Relaxed structures from a DFT study of one N2 molecule in amorphous SiBCN with 8% H (modelled as Si28B24N54C8H10)

They can include metastable forms, forms that only their symmetry keeps from distorting, and reference structures, such as a clean host or a free molecule. Many lattices were held, and may come from another functional. Learned potentials proposed many of the starting structures, and made any amorphous part.

A cell of the film with one added N2 (24 B, 8 C, 10 H, 56 N and 28 Si atoms), relaxed in r2SCAN+rVV10:
126
Lattice="10.8446 0.0363 -0.2325 0.0377 11.1321 0.0623 -0.2344 0.0622 10.9848" pbc="T T T"
N 6.141 0.537 0.013
N 4.601 4.032 0.101
N 8.013 6.864 0.139
H 8.746 0.963 0.16
N 3.84 1.128 0.257
B 2.185 7.226 0.273
Si 3.336 2.863 0.401
N 8.331 1.817 0.522
C 7.359 4.075 0.527
N 3.618 7.659 0.498
H 0.202 7.726 0.748
B 5.825 4.55 0.855
N 1.16 8.024 0.922
C 1.684 11.08 1.156
B 6.223 9.022 1.28
Si 5.207 0.333 1.423
N 5.763 5.713 1.738
Si 7.283 6.7 1.664
N 5.061 9.787 1.735
Si 1.259 9.473 1.902
B 8.108 4.286 1.982
Si 7.764 1.666 2.149
N 2.782 2.578 2.063
Si 3.934 8.467 2.08
N 6.968 8.288 2.269
Si 1.972 1.065 2.462
N 8.256 5.633 2.541
N 8.617 0.288 2.579
N 6.067 1.201 2.59
N 8.381 3.157 2.875
H 2.715 5.267 2.942
N 2.65 9.178 2.887
H 8.096 10.624 2.935
N 0.011 9.683 3.076
Si 10.174 0.135 3.217
Si 4.924 5.733 3.24
N 0.475 1.424 3.337
N 3.527 4.796 3.336
N 4.458 7.367 3.349
Si 3.319 3.144 3.618
B 6.693 8.333 3.704
Si 7.689 5.77 4.146
Si 5.328 0.922 4.177
B 2.759 9.889 4.168
C 3.465 0.19 4.274
N 6.08 5.097 4.424
B 0.673 2.323 4.453
N 4.738 2.577 4.489
N 7.386 7.398 4.514
N 5.687 9.056 4.509
Si 8.789 3.325 4.597
B 4.633 8.091 4.616
N 2.054 2.695 4.751
Si 0.044 9.252 4.8
H 10.412 7.005 4.946
N 8.937 5.024 5.004
C 9.984 10.872 5.034
N 10.412 2.717 5.22
N 10.062 7.928 5.187
N 7.331 2.825 5.343
Si 5.812 3.658 5.344
C 1.787 9.099 5.303
N 6.666 11.151 5.257
H 6.963 7.409 5.442
B 6.066 9.871 5.62
Si 2.736 1.347 5.736
H 2.632 4.071 5.702
N 3.939 7.894 5.84
Si 8.378 10.857 5.821
B 2.488 7.866 6.02
H 7.413 2.147 6.086
N 2.901 4.895 6.248
B 9.059 7.973 6.19
N 1.375 0.39 6.287
Si 10.541 0.979 6.328
B 8.947 5.336 6.408
B 1.992 10.175 6.388
N 8.424 9.246 6.569
N 8.733 6.685 6.913
N 8.816 0.919 6.957
Si 10.693 3.556 6.991
N 5.103 3.821 6.968
B 1.847 5.58 6.958
N 5.87 9.424 7.037
N 9.117 4.136 7.239
B 3.902 4.638 7.246
N 2.12 7.005 7.203
Si 4.323 8.796 7.285
N 3.095 9.996 7.289
H 5.691 0.618 7.538
C 3.392 1.813 7.488
B 4.893 2.449 7.472
N 6.037 1.571 7.647
N 0.894 4.792 7.778
N 0.281 2.073 7.919
Si 7.396 9.315 7.894
Si 7.686 1.308 8.22
B 8.161 6.656 8.229
B 3.188 6.775 8.219
Si 3.255 0.132 8.306
B 8.355 4.053 8.456
N 0.13 9.475 8.526
Si 1.796 2.024 8.725
C 3.485 5.267 8.699
N 4.046 7.851 8.679
N 7.674 7.899 8.843
N 7.95 5.371 8.902
N 7.505 10.746 8.923
N 8.004 2.803 9.176
N 10.484 9.196 9.242
Si 1.837 4.832 9.335
N 4.629 10.929 9.311
N 2.003 0.465 9.451
B 4.417 5.05 9.94
Si 6.17 10.471 9.944
N 1.96 3.215 10.034
N 5.467 6.04 10.081
B 7.313 7.951 10.236
B 4.64 0.721 10.318
Si 7.114 5.556 10.344
Si 4.695 7.627 10.26
N 1.437 6.104 10.49
B 7.705 2.905 10.644
H 0.425 6.088 10.645
C 6.125 8.82 10.716
B 2.198 0.418 10.896

A cell of the film with one added N2 (24 B, 8 C, 10 H, 56 N and 28 Si atoms), relaxed in r2SCAN+rVV10:
126
Lattice="10.8446 0.0363 -0.2325 0.0377 11.1321 0.0623 -0.2344 0.0622 10.9848" pbc="T T T"
N 6.142 0.536 0.013
N 4.597 4.033 0.1
H 8.752 0.968 0.169
N 8.012 6.861 0.157
B 2.176 7.257 0.227
N 3.842 1.128 0.251
Si 3.34 2.859 0.405
N 8.333 1.82 0.532
C 7.349 4.074 0.537
N 3.612 7.659 0.49
H 0.186 7.754 0.699
B 5.816 4.553 0.857
N 1.143 8.067 0.856
N 10.822 4.485 1.081
C 1.693 11.093 1.166
B 6.218 9.021 1.285
Si 5.204 0.33 1.42
N 5.748 5.715 1.741
Si 7.268 6.7 1.676
N 5.052 9.785 1.732
Si 1.25 9.485 1.884
B 8.081 4.286 1.997
N 2.807 2.567 2.073
Si 3.925 8.461 2.074
Si 7.76 1.664 2.156
N 0.455 4.618 2.303
N 6.96 8.289 2.277
Si 2 1.054 2.489
N 8.619 0.29 2.587
N 6.065 1.191 2.592
N 8.232 5.632 2.557
N 8.366 3.157 2.886
N 2.634 9.166 2.876
H 8.1 10.626 2.948
H 2.692 5.285 3.038
N 0.009 9.684 3.071
Si 10.179 0.138 3.218
Si 4.917 5.734 3.248
N 0.486 1.421 3.343
N 4.452 7.369 3.349
N 3.525 4.797 3.357
Si 3.323 3.145 3.627
B 6.688 8.337 3.712
Si 5.327 0.915 4.177
Si 7.68 5.775 4.162
B 2.749 9.877 4.159
C 3.449 0.188 4.257
N 6.074 5.099 4.434
B 0.675 2.324 4.457
N 4.742 2.569 4.494
N 7.379 7.405 4.528
N 5.68 9.065 4.509
Si 8.786 3.327 4.604
B 4.631 8.094 4.614
N 2.057 2.691 4.76
Si 0.044 9.248 4.795
H 10.403 7 4.932
N 8.932 5.027 5.012
C 9.988 10.872 5.035
N 10.412 2.721 5.22
N 10.063 7.924 5.183
Si 5.812 3.655 5.348
C 1.79 9.091 5.3
N 6.67 11.146 5.268
N 7.331 2.824 5.353
H 6.962 7.423 5.458
B 6.072 9.866 5.628
Si 2.734 1.343 5.742
H 2.635 4.065 5.706
N 3.945 7.891 5.841
Si 8.386 10.856 5.83
B 2.494 7.86 6.019
H 7.412 2.15 6.1
N 2.908 4.892 6.246
B 9.078 7.973 6.204
N 1.376 0.378 6.298
Si 10.543 0.98 6.332
B 8.951 5.337 6.417
B 2.002 10.167 6.385
N 8.458 9.251 6.592
N 8.745 6.686 6.925
N 8.821 0.922 6.962
Si 10.696 3.558 6.988
N 5.106 3.814 6.971
B 1.853 5.579 6.951
N 5.894 9.402 7.043
N 9.121 4.135 7.245
B 3.908 4.633 7.245
N 2.125 7.003 7.199
Si 4.337 8.788 7.286
N 3.108 9.992 7.284
C 3.395 1.806 7.493
B 4.897 2.443 7.477
H 5.696 0.614 7.553
N 6.042 1.568 7.657
N 0.898 4.792 7.77
N 0.287 2.075 7.915
Si 7.422 9.314 7.91
Si 7.692 1.309 8.23
B 8.185 6.658 8.247
B 3.193 6.771 8.217
Si 3.252 0.124 8.31
B 8.365 4.054 8.467
Si 1.796 2.021 8.73
C 3.494 5.261 8.693
N 4.051 7.846 8.678
N 7.967 5.373 8.919
N 7.712 7.905 8.866
N 7.511 10.748 8.933
N 8.01 2.805 9.186
Si 1.842 4.835 9.322
N 4.63 10.922 9.312
N 1.995 0.457 9.452
B 4.422 5.046 9.936
Si 6.171 10.468 9.947
N 1.962 3.22 10.037
N 5.473 6.038 10.083
B 4.642 0.718 10.315
Si 4.698 7.624 10.259
B 7.323 7.95 10.252
Si 7.12 5.554 10.355
N 1.433 6.158 10.414
H 0.413 6.211 10.462
B 7.706 2.907 10.654
C 6.127 8.817 10.72
B 2.196 0.419 10.898

A cell of the film with one added N2 (24 B, 8 C, 10 H, 56 N and 28 Si atoms), relaxed in r2SCAN+rVV10:
126
Lattice="10.8446 0.0363 -0.2325 0.0377 11.1321 0.0623 -0.2344 0.0622 10.9848" pbc="T T T"
N 6.254 0.46 0.065
N 4.57 4.1 0.098
H 8.755 0.973 0.189
N 8.025 6.849 0.167
B 2.203 7.258 0.248
N 4.082 1.284 0.377
Si 3.39 2.843 0.362
N 3.621 7.688 0.497
N 8.357 1.832 0.561
C 7.329 4.066 0.55
N 10.82 3.509 0.703
N 10.552 4.591 0.728
H 0.207 7.698 0.772
B 5.797 4.586 0.852
N 1.157 8.045 0.904
C 1.293 11.091 1.011
B 6.234 9.029 1.295
Si 5.248 0.38 1.448
N 5.743 5.748 1.739
Si 7.275 6.701 1.683
N 5.09 9.81 1.751
Si 1.21 9.464 1.931
N 2.627 2.616 1.987
B 8.07 4.275 2.01
Si 1.545 1.294 2.075
Si 3.936 8.526 2.077
Si 7.766 1.652 2.181
N 6.979 8.288 2.286
N 8.599 0.252 2.592
N 8.223 5.619 2.566
N 6.106 1.196 2.652
H 2.732 5.167 2.784
N 2.666 9.351 2.819
N 8.372 3.15 2.898
H 8.046 10.612 2.952
N -0.017 9.642 3.109
Si 10.132 0.088 3.248
Si 4.883 5.746 3.232
N 0.36 1.45 3.296
N 3.522 4.734 3.26
N 4.393 7.387 3.352
Si 3.286 3.078 3.581
B 6.729 8.337 3.721
Si 5.359 0.895 4.229
Si 7.664 5.768 4.167
B 2.822 9.97 4.18
N 6.042 5.114 4.426
C 3.64 0.114 4.466
B 0.655 2.306 4.456
N 4.716 2.569 4.476
N 7.418 7.402 4.535
N 5.718 9.048 4.513
Si 8.77 3.317 4.612
B 4.645 8.103 4.615
N 2.047 2.621 4.73
Si 0.08 9.236 4.836
N 8.907 5.012 5.026
H 10.442 6.987 4.974
C 10.018 10.858 5.066
N 10.412 2.726 5.215
N 10.109 7.91 5.232
N 7.306 2.814 5.345
Si 5.787 3.657 5.32
C 1.834 9.107 5.287
N 6.737 11.118 5.292
H 6.999 7.431 5.465
B 6.098 9.855 5.635
Si 2.79 1.3 5.734
H 2.649 4.053 5.679
N 3.974 7.891 5.85
Si 8.415 10.838 5.862
B 2.525 7.87 6.004
H 7.362 2.162 6.115
N 2.915 4.882 6.216
B 9.105 7.957 6.235
N 1.406 0.373 6.308
Si 10.572 0.969 6.348
B 8.94 5.324 6.428
B 2.037 10.163 6.398
N 8.488 9.233 6.62
B 1.867 5.58 6.928
N 8.755 6.67 6.942
N 8.856 0.912 6.987
Si 10.696 3.566 6.973
N 5.109 3.807 6.957
N 5.908 9.395 7.054
B 3.915 4.63 7.223
N 2.141 7.002 7.178
N 9.119 4.118 7.253
Si 4.355 8.778 7.296
N 3.112 9.972 7.336
H 5.715 0.61 7.548
C 3.412 1.806 7.516
B 4.917 2.444 7.482
N 6.059 1.564 7.654
N 0.912 4.794 7.755
N 0.307 2.091 7.898
Si 7.433 9.298 7.921
Si 7.707 1.292 8.241
B 3.203 6.773 8.203
Si 3.299 0.119 8.326
B 8.196 6.643 8.264
B 8.369 4.036 8.483
Si 1.838 2.072 8.654
C 3.51 5.264 8.665
N 4.058 7.84 8.687
N 7.981 5.356 8.936
N 7.722 7.889 8.879
N 7.515 10.732 8.931
N 8.012 2.79 9.204
Si 1.866 4.844 9.306
N 1.919 0.448 9.356
N 4.641 10.974 9.377
B 4.425 5.069 9.922
N 2.001 3.208 9.993
Si 6.183 10.442 9.963
N 5.488 6.045 10.072
Si 4.71 7.625 10.267
B 7.329 7.933 10.262
B 4.736 0.766 10.399
Si 7.125 5.547 10.367
N 1.463 6.164 10.416
H 0.444 6.225 10.46
B 1.526 0.188 10.615
B 7.692 2.898 10.674
C 6.132 8.794 10.728

A cell of the film with one added N2 (24 B, 8 C, 10 H, 56 N and 28 Si atoms), relaxed in r2SCAN+rVV10:
126
Lattice="10.8446 0.0363 -0.2325 0.0377 11.1321 0.0623 -0.2344 0.0622 10.9848" pbc="T T T"
N 6.228 0.51 0.045
N 4.542 4.139 0.077
N 8.002 6.892 0.143
H 8.742 1.015 0.166
B 2.167 7.288 0.238
Si 3.353 2.886 0.341
N 4.051 1.329 0.361
N 8.36 1.879 0.541
C 7.31 4.11 0.528
N 3.589 7.727 0.474
H 0.17 7.794 0.679
B 5.774 4.625 0.829
N 1.125 8.101 0.866
C 1.258 11.137 0.987
B 6.205 9.073 1.274
Si 5.221 0.427 1.43
N 5.721 5.794 1.711
Si 7.249 6.747 1.658
N 5.062 9.855 1.729
Si 1.179 9.509 1.907
N 2.577 2.667 1.959
B 8.053 4.321 1.985
Si 1.509 1.337 2.052
Si 3.907 8.567 2.053
Si 7.746 1.7 2.155
N 6.952 8.333 2.264
N 8.194 5.665 2.544
N 8.565 0.293 2.572
N 6.08 1.248 2.631
H 2.797 5.143 2.603
N 0.307 5.412 2.554
N 2.635 9.389 2.793
N 8.35 3.198 2.876
N 10.798 9.721 2.856
H 8.003 10.67 2.959
Si 10.099 0.131 3.225
N 3.526 4.756 3.199
Si 4.868 5.788 3.207
N 0.322 1.498 3.268
N 4.367 7.427 3.328
Si 3.259 3.114 3.555
N 0.575 5.684 3.6
B 6.701 8.381 3.699
Si 7.635 5.813 4.146
Si 5.332 0.94 4.208
B 2.794 10.011 4.155
C 3.611 0.157 4.439
B 0.623 2.353 4.431
N 6.014 5.158 4.408
N 4.682 2.607 4.469
N 7.394 7.448 4.512
N 5.689 9.089 4.492
Si 8.739 3.362 4.592
B 4.617 8.143 4.592
N 2.017 2.664 4.703
Si 0.053 9.281 4.818
N 8.873 5.056 5.007
H 10.47 7.043 5.025
C 9.988 10.903 5.043
N 10.382 2.773 5.191
N 10.089 7.96 5.231
N 7.274 2.858 5.324
Si 5.756 3.701 5.306
C 1.807 9.15 5.264
N 6.708 11.161 5.269
H 6.978 7.478 5.443
B 6.067 9.898 5.613
Si 2.764 1.345 5.709
H 2.624 4.101 5.653
N 3.944 7.931 5.827
Si 8.385 10.882 5.841
B 2.495 7.911 5.981
H 7.33 2.2 6.089
N 2.888 4.925 6.198
B 9.077 8.006 6.221
N 1.379 0.416 6.282
Si 10.544 1.013 6.324
B 8.91 5.37 6.407
B 2.01 10.207 6.374
N 8.453 9.279 6.599
Si 10.667 3.611 6.948
N 5.079 3.854 6.946
B 1.836 5.621 6.908
N 8.727 6.716 6.923
N 8.826 0.956 6.964
N 5.875 9.441 7.033
N 9.089 4.163 7.229
B 3.88 4.674 7.211
N 2.109 7.044 7.157
Si 4.324 8.82 7.273
N 3.084 10.015 7.315
H 5.686 0.654 7.526
C 3.383 1.849 7.497
B 4.886 2.489 7.465
N 6.03 1.609 7.633
N 0.881 4.836 7.735
N 0.278 2.134 7.871
Si 7.399 9.343 7.901
Si 7.678 1.337 8.22
B 8.167 6.686 8.243
B 3.169 6.817 8.183
Si 3.271 0.162 8.306
B 8.342 4.08 8.46
Si 1.806 2.113 8.631
C 3.465 5.311 8.657
N 4.028 7.882 8.665
N 7.952 5.4 8.913
N 7.69 7.934 8.856
N 7.485 10.777 8.911
N 7.988 2.833 9.182
N 1.888 0.487 9.333
Si 1.822 4.88 9.301
N 4.61 11.02 9.361
B 4.391 5.112 9.907
Si 6.154 10.489 9.945
N 1.955 3.241 9.977
N 5.459 6.086 10.049
Si 4.679 7.666 10.246
B 7.3 7.977 10.239
Si 7.097 5.588 10.344
B 4.707 0.814 10.382
N 1.426 6.146 10.473
B 1.494 0.23 10.592
B 7.688 2.944 10.654
H 0.418 6.108 10.652
C 6.102 8.837 10.707

A cell of the film with one added N2 (24 B, 8 C, 10 H, 56 N and 28 Si atoms), relaxed in r2SCAN+rVV10:
126
Lattice="10.8446 0.0363 -0.2325 0.0377 11.1321 0.0623 -0.2344 0.0622 10.9848" pbc="T T T"
N 6.24 0.456 0.126
H 8.75 0.962 0.242
N 4.552 4.084 0.163
N 8.005 6.842 0.213
N 4.063 1.277 0.446
Si 3.362 2.833 0.43
B 2.181 7.215 0.354
N 8.368 1.827 0.617
C 7.321 4.057 0.604
N 3.599 7.673 0.568
B 5.785 4.567 0.914
H 0.189 7.679 0.859
N 1.143 8.004 1.018
C 1.287 11.068 1.084
B 6.214 9.02 1.353
Si 5.234 0.375 1.512
Si 7.263 6.692 1.734
N 5.734 5.732 1.799
N 5.073 9.803 1.813
N 2.592 2.612 2.049
Si 1.196 9.442 2.011
B 8.074 4.268 2.058
Si 3.92 8.517 2.145
Si 1.539 1.268 2.155
Si 7.757 1.647 2.232
N 6.96 8.277 2.341
N 8.578 0.241 2.649
N 8.223 5.614 2.613
N 6.092 1.197 2.71
H 2.716 5.162 2.837
N 2.652 9.336 2.895
N 10.807 9.668 2.945
N 8.363 3.144 2.952
H 8.018 10.612 3.022
Si 10.109 0.078 3.31
N 3.503 4.728 3.318
Si 4.869 5.733 3.289
N 0.336 1.441 3.355
N 4.378 7.373 3.414
Si 3.259 3.075 3.642
B 6.705 8.323 3.776
Si 7.651 5.752 4.213
Si 5.339 0.894 4.286
B 2.801 9.962 4.251
C 3.617 0.109 4.529
B 0.631 2.298 4.518
N 4.691 2.564 4.537
N 6.028 5.1 4.479
N 7.394 7.384 4.585
N 5.697 9.03 4.577
Si 8.752 3.306 4.668
B 4.621 8.087 4.68
N 2.022 2.615 4.789
Si 0.052 9.228 4.904
H 10.42 6.979 5.045
N 8.891 5.001 5.078
C 9.989 10.848 5.128
N 10.389 2.713 5.279
N 10.079 7.902 5.295
N 6.704 11.115 5.342
N 7.284 2.807 5.401
Si 5.765 3.65 5.381
C 1.804 9.099 5.359
H 6.966 7.402 5.51
H 2.619 4.042 5.746
B 6.063 9.851 5.69
Si 2.764 1.296 5.794
N 3.942 7.882 5.913
Si 8.379 10.831 5.913
B 2.494 7.858 6.071
H 7.344 2.152 6.168
N 2.882 4.868 6.289
B 9.05 7.944 6.272
N 1.381 0.371 6.363
Si 10.545 0.954 6.412
B 8.911 5.312 6.479
B 2.005 10.16 6.465
N 8.422 9.217 6.651
N 8.824 0.899 7.042
Si 10.668 3.552 7.04
N 5.083 3.803 7.021
B 1.835 5.564 7.005
N 8.71 6.659 6.988
N 5.858 9.409 7.113
N 2.112 6.988 7.247
N 9.09 4.109 7.306
B 3.883 4.619 7.294
Si 4.316 8.773 7.359
N 3.075 9.965 7.409
B 4.89 2.438 7.543
H 5.687 0.603 7.599
C 3.385 1.801 7.578
N 6.032 1.557 7.709
N 0.881 4.78 7.833
N 0.276 2.075 7.966
Si 7.383 9.29 7.967
Si 7.679 1.282 8.297
B 8.148 6.631 8.307
B 3.175 6.76 8.271
Si 3.278 0.117 8.391
B 8.339 4.026 8.534
N 0.079 9.373 8.543
Si 1.809 2.062 8.721
C 3.472 5.255 8.742
N 4.027 7.83 8.751
N 7.665 7.876 8.919
N 7.943 5.346 8.982
N 7.489 10.718 8.985
N -0.097 8.49 9.197
N 7.99 2.779 9.257
N 1.909 0.447 9.432
Si 1.83 4.825 9.394
N 4.619 10.972 9.442
B 4.397 5.058 9.993
Si 6.161 10.436 10.024
N 1.963 3.189 10.069
N 5.46 6.035 10.134
Si 4.682 7.615 10.332
B 7.296 7.923 10.309
Si 7.099 5.536 10.419
B 4.717 0.763 10.464
N 1.436 6.093 10.563
B 1.524 0.181 10.692
B 7.694 2.891 10.73
H 0.419 6.102 10.68
C 6.104 8.786 10.786

A cell of the film with one added N2 (24 B, 8 C, 10 H, 56 N and 28 Si atoms), relaxed in r2SCAN+rVV10:
126
Lattice="11.104 -0.0794 -0.009 -0.0814 11.1302 0.3757 -0.0096 0.3697 10.8631" pbc="T T T"
Si 5.935 3.826 0.318
N 5.6 5.481 0.299
N 10.895 7.178 0.254
C 2.481 7.529 0.477
N 3.845 10.142 0.513
N 9.079 8.937 0.555
B 8.116 7.814 0.723
N 10.782 3.308 0.752
N 2.264 4.772 0.785
N 10.937 10.31 1.155
H 5.467 5.824 1.258
B 2.198 6.136 1.262
Si 5.732 8.334 1.263
B 9.463 10.139 1.291
C 2.136 1.722 1.379
Si 3.915 2.248 1.395
Si 1.313 3.404 1.438
B 4.817 10.802 1.426
Si 2.928 9.001 1.597
N 8.945 0.02 1.777
Si 10.686 6.448 1.806
N 7.149 7.49 1.805
N 4.611 0.788 1.876
N 6.114 3.345 1.924
B 9.954 3.62 1.925
C 6.006 10.001 1.919
N 9.559 4.998 2.171
N 1.26 6.345 2.388
B 0.466 9.945 2.363
C 4.307 8.199 2.495
N 1.912 10.016 2.612
B 5.055 4.198 2.723
Si 2.078 0.537 2.833
N 3.889 3.362 2.763
N 9.909 7.486 2.826
Si 7.358 10.718 2.883
B 6.968 2.801 2.964
N 9.904 2.615 3.104
B 5.034 9.425 3.109
B 8.464 5.061 3.211
N 5.239 5.459 3.179
Si 10.024 0.104 3.266
B 0.176 2.314 3.332
N 1.147 3.387 3.252
B 9.574 8.77 3.364
N 0.466 0.959 3.471
N 10.645 9.673 3.486
Si 4.911 0.673 3.605
C 6.763 1.222 3.587
N 7.81 3.814 3.595
Si 7.318 7.453 3.597
Si 4.449 6.811 3.721
B 1.492 6.56 3.795
C 8.134 9.068 3.888
Si 2.757 2.949 3.957
B 9.832 6.598 3.974
N 3.186 1.209 4.077
N 8.427 6.173 4.168
N 4.891 10.091 4.406
N 2.833 6.558 4.517
N 8.928 0.107 4.622
Si 9.111 3.125 4.572
C 0.15 6.374 4.635
N 5.86 7.543 4.562
B 7.83 1.118 4.739
H 5.975 4.068 4.995
B 8.111 9.954 5.13
Si 0.632 4.583 5.165
N 2.324 3.898 5.329
Si 5.645 8.94 5.538
N 8.146 2.182 5.657
N 10.236 3.83 5.665
N 5.955 3.573 5.895
Si 2.875 5.437 5.857
H 0.778 9.176 6.137
N 7.093 9.725 6.116
B 7.332 3.192 6.309
Si 0.142 6.926 6.448
N 0.809 1.401 6.563
N 4.346 5.374 6.677
N 1.214 5.533 6.767
N 1.053 0.38 6.927
B 5.08 4.076 6.881
H 8.916 6.705 6.874
N 4.799 8.285 6.871
N 0.724 8.514 6.911
H 7.066 10.237 6.995
Si 9.655 4.501 7.22
N 9.781 6.242 7.158
N 7.992 4.009 7.362
H 4.133 8.88 7.368
Si 4.891 6.726 7.633
H 4.581 1.012 7.849
B 1.049 4.835 8.097
N 5.353 3.525 8.219
N 10.885 4.111 8.453
Si 6.791 4.481 8.548
N 6.325 6.198 8.479
Si 1.178 8.955 8.554
N 4.274 1.245 8.796
N 2.267 5.079 8.822
B 2.442 6.505 8.864
N 3.728 7.043 8.856
N 2.825 9.632 9.011
N 1.253 7.324 9.143
B 4.669 2.602 9.166
H 8.533 7.519 9.607
N 11.023 9.601 9.602
H 9.37 1.406 9.701
N 10.387 1.482 9.671
N 1.787 0.641 9.943
Si 11.013 3.099 9.912
Si 3.18 11.095 9.889
Si 3.723 8.356 9.967
N 1.605 3.041 10.075
N 7.278 3.964 10.11
Si 6.33 6.925 10.082
Si 2.804 4.274 10.207
N 7.969 7.322 10.433
N 5.409 8.395 10.418
Si 0.132 11.235 10.395
H 8.096 4.447 10.496
C 4.374 3.309 10.576
B 1.128 7.587 10.561
B 10.3 8.8 10.677
B 1.886 1.813 10.777

A cell of the film with one added N2 (24 B, 8 C, 10 H, 56 N and 28 Si atoms), relaxed in r2SCAN+rVV10:
126
Lattice="11.104 -0.0794 -0.009 -0.0814 11.1302 0.3757 -0.0096 0.3697 10.8631" pbc="T T T"
Si 5.94 3.828 0.317
N 5.601 5.483 0.293
N 10.893 7.181 0.254
C 2.479 7.536 0.472
N 3.841 10.15 0.5
N 9.08 8.937 0.56
B 8.115 7.816 0.721
N 10.789 3.322 0.757
N 2.274 4.777 0.789
N 10.941 10.306 1.155
H 5.462 5.826 1.251
B 2.201 6.141 1.261
Si 5.731 8.331 1.26
B 9.468 10.137 1.297
C 2.135 1.718 1.378
Si 3.914 2.246 1.393
Si 1.32 3.407 1.439
B 4.817 10.804 1.417
Si 2.928 9.006 1.591
N 8.952 0.022 1.779
Si 10.685 6.448 1.805
N 7.148 7.487 1.8
N 4.616 0.788 1.869
N 6.122 3.349 1.923
B 9.959 3.625 1.93
C 6.006 10.001 1.91
N 9.558 5 2.172
N 1.26 6.348 2.385
B 0.469 9.943 2.363
C 4.306 8.199 2.488
N 1.915 10.016 2.612
B 5.058 4.196 2.72
Si 2.077 0.535 2.837
N 3.895 3.357 2.766
N 9.909 7.483 2.826
Si 7.36 10.718 2.877
B 6.971 2.801 2.964
N 9.91 2.618 3.106
B 5.033 9.425 3.101
B 8.465 5.06 3.214
N 5.238 5.459 3.17
Si 10.028 0.1 3.272
B 0.181 2.313 3.336
N 1.153 3.386 3.254
B 9.575 8.769 3.36
N 0.469 0.957 3.48
N 10.648 9.669 3.486
Si 4.914 0.672 3.599
C 6.764 1.22 3.584
N 7.815 3.812 3.598
Si 7.317 7.451 3.592
Si 4.448 6.81 3.714
B 1.492 6.556 3.792
C 8.133 9.067 3.875
Si 2.762 2.944 3.962
B 9.831 6.596 3.973
N 3.191 1.205 4.075
N 8.426 6.173 4.17
N 4.891 10.089 4.397
N 2.833 6.551 4.513
N 8.926 0.102 4.621
Si 9.116 3.119 4.576
C 0.15 6.368 4.635
N 5.858 7.541 4.554
B 7.829 1.113 4.738
H 5.979 4.067 4.994
B 8.108 9.949 5.121
Si 0.635 4.577 5.165
N 2.324 3.891 5.337
Si 5.645 8.938 5.529
N 8.145 2.179 5.655
N 10.25 3.809 5.676
N 5.958 3.574 5.895
Si 2.875 5.435 5.857
H 0.772 9.191 6.139
N 7.09 9.717 6.103
B 7.334 3.19 6.309
Si 0.142 6.929 6.446
N 4.346 5.375 6.675
N 1.218 5.539 6.768
B 5.082 4.078 6.88
H 8.917 6.696 6.865
N 4.796 8.285 6.86
N 0.717 8.526 6.913
H 7.059 10.226 6.981
Si 9.661 4.495 7.224
N 9.783 6.238 7.153
N 7.995 4.007 7.361
H 4.13 8.882 7.356
Si 4.891 6.73 7.627
H 4.541 1.038 7.83
B 1.056 4.841 8.099
N 5.355 3.528 8.219
N 10.893 4.117 8.458
Si 6.793 4.484 8.545
N 6.324 6.201 8.473
Si 1.17 8.947 8.561
N 4.247 1.263 8.782
N 2.275 5.083 8.822
N 3.727 7.054 8.848
B 2.445 6.508 8.863
N 2.811 9.643 9
N 7.012 11.091 9.016
N 1.25 7.32 9.144
B 4.66 2.61 9.162
N 7.396 0.452 9.59
H 8.528 7.536 9.597
N 11.019 9.608 9.6
N 10.38 1.499 9.714
N 1.777 0.654 9.926
H 9.38 1.44 9.91
Si 11.021 3.111 9.92
Si 3.167 11.107 9.877
Si 3.721 8.366 9.961
N 1.612 3.054 10.084
N 7.283 3.971 10.108
Si 6.327 6.928 10.075
Si 2.813 4.282 10.209
N 7.965 7.335 10.423
N 5.406 8.399 10.413
Si 0.127 11.245 10.395
H 8.099 4.456 10.492
C 4.379 3.311 10.578
B 1.126 7.587 10.562
B 10.299 8.804 10.679
B 1.883 1.818 10.773
